Relaxed structures: Hg0.6875Zn0.3125S0.1875Se0.8125/CdSe0.8125Te0.1875 on GaSb(001)

Each layer is strained to the substrate's lattice, and an alloy is one quasirandom cell.

Bulk Hg0.6875Zn0.3125S0.1875Se0.8125, strained in its (001) plane (11 Hg, 3 S, 13 Se and 5 Zn atoms), relaxed in r2SCAN+rVV10:
32
Lattice="8.6394 0 0 0 8.6394 0 0 0 11.4146" pbc="T T T"
Hg 4.327 4.219 0.52
Hg 0.025 0.079 0.619
Hg 4.273 0.093 0.603
Zn 8.615 4.28 0.588
Se 2.034 4.304 1.954
Se 6.593 4.29 2.005
S 2.159 8.637 2.035
Se 6.462 8.637 2.086
Hg 2.089 2.117 3.489
Hg 2.108 6.505 3.48
Hg 6.546 2.161 3.601
Hg 6.555 6.449 3.594
Se 4.292 2.145 4.991
Se 4.296 6.501 5.02
Se 0.024 2.014 5.169
Se 0.046 6.633 5.201
Hg 4.35 4.315 6.501
Hg 8.632 4.311 6.53
Zn 0.059 0.035 6.641
Hg 4.322 0.02 6.594
S 2.042 0.151 7.923
Se 6.615 0.002 8.021
Se 2.184 4.195 8.011
Se 6.472 4.304 8.088
Zn 2.178 2.091 9.257
Zn 6.424 2.136 9.329
Zn 6.526 6.485 9.293
Hg 2.1 6.572 9.251
S 4.292 2.112 10.423
Se 0.001 2.276 10.552
Se 4.429 6.505 10.556
Se 8.521 6.378 10.708

A superlattice of the two layers (24 Cd, 18 Hg, 4 S, 40 Se, 4 Te and 6 Zn atoms), relaxed in r2SCAN:
96
Lattice="8.6394 0 0 0 8.6394 0 0 0 36.0658" pbc="T T T"
Hg 0.043 0.018 0.586
Zn 8.633 4.315 0.632
Hg 4.236 0.064 0.686
Hg 4.33 4.271 0.665
S 2.12 0.011 2.1
Se 2.013 4.312 2.05
Se 6.627 4.322 2.066
Se 6.488 8.631 2.079
Hg 2.088 6.521 3.544
Hg 2.065 2.118 3.559
Hg 6.557 2.15 3.605
Hg 6.564 6.478 3.648
Se 4.305 2.154 5.006
Se 4.297 6.511 5.053
Se 0 2.02 5.223
Se 0.038 6.639 5.265
Hg 4.35 4.319 6.527
Hg 4.328 0.034 6.613
Hg 8.624 4.313 6.583
Zn 0.055 0.04 6.679
S 2.044 0.155 7.939
Se 6.613 0.002 8.046
Se 2.187 4.2 8.044
Se 6.462 4.306 8.129
Zn 2.174 2.085 9.274
Zn 6.428 2.128 9.348
Zn 6.525 6.492 9.318
Hg 2.086 6.584 9.276
S 4.291 2.089 10.424
Se 0.002 2.26 10.573
Se 4.424 6.534 10.561
Se 8.515 6.397 10.741
Hg 4.324 4.222 11.871
Zn 8.616 4.278 11.997
Hg 0.013 0.089 12.1
Hg 4.285 0.101 12.052
Se 2.057 4.299 13.324
Se 6.566 4.265 13.367
S 2.172 0.004 13.49
Se 6.45 0.012 13.571
Hg 2.165 2.149 14.898
Hg 2.17 6.472 14.871
Hg 6.482 6.387 14.971
Hg 6.471 2.21 15.052
Se 0.04 2.161 16.507
Se 4.274 2.176 16.523
Se 0.03 6.467 16.491
Se 4.294 6.455 16.488
Cd 0.023 4.312 18.018
Cd 4.298 4.329 18.047
Cd 0.006 8.637 18.006
Cd 4.313 8.624 18
Se 2.157 0.018 19.541
Se 6.482 0.02 19.521
Se 6.491 4.291 19.528
Se 2.149 4.294 19.578
Cd 2.094 6.486 21.035
Cd 6.553 6.476 21.006
Cd 2.182 2.145 21.123
Cd 6.467 2.155 21.1
Se 8.637 2.156 22.616
Se 8.634 6.476 22.625
Se 4.331 2.156 22.673
Te 4.332 6.475 22.679
Cd 0.002 0 24.138
Cd 0.003 4.312 24.144
Cd 4.327 0.084 24.311
Cd 4.327 4.227 24.318
Se 2.106 0.01 25.746
Se 6.542 0.01 25.75
Se 2.107 4.303 25.756
Se 6.542 4.302 25.761
Cd 6.572 2.15 27.293
Cd 2.076 2.151 27.292
Cd 2.084 6.481 27.269
Cd 6.562 6.482 27.271
Se 0.003 2.149 28.908
Te 4.324 2.137 28.94
Se 0.003 6.487 28.903
Te 4.323 6.499 28.933
Cd 0.002 0.006 30.442
Cd 8.631 4.312 30.411
Cd 4.331 4.322 30.658
Cd 4.321 8.635 30.729
Se 2.084 4.292 32.035
Se 2.065 0.022 32.115
Se 6.577 0.021 32.116
Se 6.559 4.293 32.067
Cd 2.099 2.193 33.647
Cd 1.985 6.442 33.55
Cd 6.655 6.458 33.575
Cd 6.541 2.175 33.669
Se 4.311 2.159 35.103
Te 4.31 6.492 35.073
Se 0.009 2.307 35.266
Se 0.012 6.341 35.287
